Relaxed structures: F-43m BAs(110) on Pnma CaZrO3(001)

3 cells of BAs(110) on 1 of CaZrO3(001), with [1-1-2] along [100]; the film is strained by −1.5% and −3.4% in the plane and +0.9% along its normal. The learned potential PET-MAD placed the film on the substrate, for up to three pairs of terminations. DFT then relaxed up to 6 Å on each side of the interface, with the rest of the substrate held and the rest of the film rigid, and the same atoms of each slab alone.

The interface (42 As, 42 B, 14 Ca, 42 O and 14 Zr atoms), relaxed in r2SCAN+rVV10:
154
Lattice="5.7655 0 0 0 7.9986 0 0 0 56" pbc="T T F"
O 2.029 0.068 6.816
O 2.03 3.935 6.818
O 5.543 6.001 7.007
Ca 3.173 6.002 7.325
Ca 3.115 2.001 7.538
O 5.495 2.001 7.605
Zr 0.277 4.067 7.644
Zr 0.278 7.933 7.643
O 4.092 4.366 8.746
O 4.093 7.634 8.747
O 1.03 4.343 9.449
O 1.03 7.654 9.448
O 2.599 2 9.771
Zr 2.924 0.001 10.378
Zr 2.924 3.998 10.378
Ca 5.446 5.999 10.361
Ca 0.325 2 10.536
O 3.122 5.999 10.991
O 4.588 0.486 11.533
O 4.587 3.514 11.533
O 1.732 0.454 12.098
O 1.732 3.545 12.098
O 0.239 5.999 12.597
Ca 3.185 2 13.119
Zr 0 0 13.194
Zr 0 3.999 13.194
Ca 2.581 5.999 13.269
O 5.527 2 13.791
O 4.034 4.454 14.29
O 4.034 7.544 14.29
O 1.151 4.454 14.884
O 1.151 7.544 14.884
O 2.644 2 15.383
Ca 5.464 5.999 15.905
Zr 2.883 0 15.98
Zr 2.883 3.999 15.98
Ca 0.302 2 16.055
O 3.122 5.999 16.577
O 4.615 0.454 17.076
O 4.615 3.545 17.076
O 1.732 0.454 17.67
O 1.732 3.545 17.67
O 0.239 5.999 18.169
Ca 3.185 2 18.691
Zr 0 0 18.766
Zr 0 3.999 18.766
Ca 2.581 5.999 18.841
O 5.527 2 19.363
O 4.034 4.454 19.862
O 4.034 7.544 19.862
O 1.143 7.542 20.449
O 1.144 4.472 20.455
O 2.673 2.014 20.951
Zr 2.855 4.009 21.517
Ca 5.462 6.014 21.515
Zr 2.893 7.979 21.556
Ca 0.27 1.906 21.652
O 3.103 5.992 22.136
O 4.624 3.575 22.639
O 4.574 0.35 22.755
O 1.68 0.587 23.098
O 1.799 3.638 23.31
O 0.255 5.989 23.743
Ca 3.248 2.008 24.132
Zr 5.742 3.951 24.303
Ca 2.609 5.795 24.424
Zr 0.197 7.981 24.412
O 5.542 1.969 24.759
O 4.057 4.462 25.456
O 1.726 7.502 25.646
B 4.519 5.048 26.713
As 4.456 7.151 26.721
As 0.783 4.542 26.847
B 2.474 7.8 26.843
As 2.62 1.836 26.876
B 0.827 2.582 27.214
As 3.575 4.475 28.526
B 5.402 7.74 28.512
As 5.406 1.764 28.579
B 3.514 2.472 28.608
B 1.654 5.129 28.616
As 1.583 7.135 28.566
As 4.472 7.123 30.247
As 2.56 1.794 30.277
B 0.636 2.437 30.281
As 0.649 4.453 30.265
B 4.489 5.112 30.252
B 2.542 7.777 30.265
As 5.443 1.79 31.963
B 3.512 2.437 31.964
As 3.521 4.456 31.963
B 1.59 5.103 31.964
As 1.599 7.122 31.963
B 5.434 7.77 31.964
As 2.56 1.79 33.668
B 0.629 2.437 33.668
As 0.638 4.456 33.668
B 4.473 5.103 33.668
As 4.482 7.122 33.668
B 2.551 7.77 33.668
As 5.443 1.79 35.372
B 3.512 2.437 35.373
As 3.521 4.456 35.372
B 1.59 5.103 35.373
As 1.599 7.122 35.372
B 5.434 7.77 35.373
As 2.56 1.79 37.077
B 0.629 2.437 37.077
As 0.638 4.456 37.077
B 4.473 5.103 37.077
As 4.482 7.122 37.077
B 2.551 7.77 37.077
As 5.443 1.79 38.781
B 3.512 2.437 38.782
As 3.521 4.456 38.781
B 1.59 5.103 38.782
As 1.599 7.122 38.781
B 5.434 7.77 38.782
As 2.56 1.79 40.485
B 0.629 2.437 40.486
As 0.638 4.456 40.485
B 4.473 5.103 40.486
As 4.482 7.122 40.485
B 2.551 7.77 40.486
As 5.443 1.79 42.19
B 3.512 2.437 42.191
As 3.521 4.456 42.19
B 1.59 5.103 42.191
As 1.599 7.122 42.19
B 5.434 7.77 42.191
As 2.56 1.79 43.894
B 0.629 2.437 43.895
As 0.638 4.456 43.894
B 4.473 5.103 43.895
As 4.482 7.122 43.894
B 2.551 7.77 43.895
As 5.444 1.797 45.602
B 3.511 2.441 45.579
As 3.522 4.463 45.602
B 1.589 5.108 45.579
As 1.6 7.129 45.602
B 5.433 7.774 45.579
As 2.552 1.791 47.296
B 0.631 2.442 47.325
As 0.63 4.457 47.296
B 4.475 5.108 47.325
As 4.474 7.124 47.296
B 2.553 7.774 47.325
B 3.746 2.621 48.646
B 1.824 5.287 48.646
B 5.668 7.954 48.646
As 5.523 1.871 49.206
As 3.601 4.537 49.206
As 1.68 7.203 49.206

The strained slab of F-43m BAs(110) alone (42 As and 42 B atoms), relaxed in r2SCAN+rVV10:
84
Lattice="5.7655 0 0 0 7.9986 0 0 0 35.84" pbc="T T F"
As 2.671 1.917 6.627
As 0.749 4.583 6.627
As 4.592 7.249 6.627
B 2.811 0.002 7.191
B 0.889 2.668 7.191
B 4.733 5.334 7.191
As 5.457 1.824 8.545
B 3.536 2.474 8.525
As 3.536 4.49 8.545
B 1.614 5.14 8.525
As 1.614 7.156 8.545
B 5.458 7.806 8.525
As 2.585 1.826 10.236
As 0.663 4.492 10.236
As 4.506 7.159 10.236
B 0.654 2.475 10.265
B 4.498 5.141 10.265
B 2.576 7.808 10.265
As 5.462 1.824 11.951
B 3.531 2.471 11.952
As 3.54 4.49 11.951
B 1.609 5.137 11.952
As 1.618 7.156 11.951
B 5.453 7.803 11.952
As 2.579 1.824 13.655
B 0.648 2.471 13.656
As 0.657 4.49 13.655
B 4.492 5.137 13.656
As 4.501 7.156 13.655
B 2.57 7.803 13.656
As 5.462 1.824 15.36
B 3.531 2.471 15.361
As 3.54 4.49 15.36
B 1.609 5.137 15.361
As 1.618 7.156 15.36
B 5.453 7.803 15.361
As 2.579 1.824 17.064
B 0.648 2.471 17.065
As 0.657 4.49 17.064
B 4.492 5.137 17.065
As 4.501 7.156 17.064
B 2.57 7.803 17.065
As 5.462 1.824 18.769
B 3.531 2.471 18.77
As 3.54 4.49 18.769
B 1.609 5.137 18.77
As 1.618 7.156 18.769
B 5.453 7.803 18.77
As 2.579 1.824 20.473
B 0.648 2.471 20.474
As 0.657 4.49 20.473
B 4.492 5.137 20.474
As 4.501 7.156 20.473
B 2.57 7.803 20.474
As 5.462 1.824 22.178
B 3.531 2.471 22.179
As 3.54 4.49 22.178
B 1.609 5.137 22.179
As 1.618 7.156 22.178
B 5.453 7.803 22.179
As 2.579 1.824 23.882
B 0.648 2.471 23.883
As 0.657 4.49 23.882
B 4.492 5.137 23.883
As 4.501 7.156 23.882
B 2.57 7.803 23.883
As 5.463 1.83 25.59
B 3.53 2.475 25.566
As 3.541 4.497 25.59
B 1.608 5.141 25.566
As 1.619 7.163 25.59
B 5.452 7.807 25.566
As 2.571 1.825 27.284
B 0.651 2.475 27.313
As 0.649 4.491 27.284
B 4.494 5.141 27.313
As 4.493 7.157 27.284
B 2.572 7.808 27.313
B 3.765 2.655 28.634
B 1.843 5.321 28.634
B 5.687 7.987 28.634
As 5.542 1.904 29.194
As 3.62 4.571 29.194
As 1.699 7.237 29.194
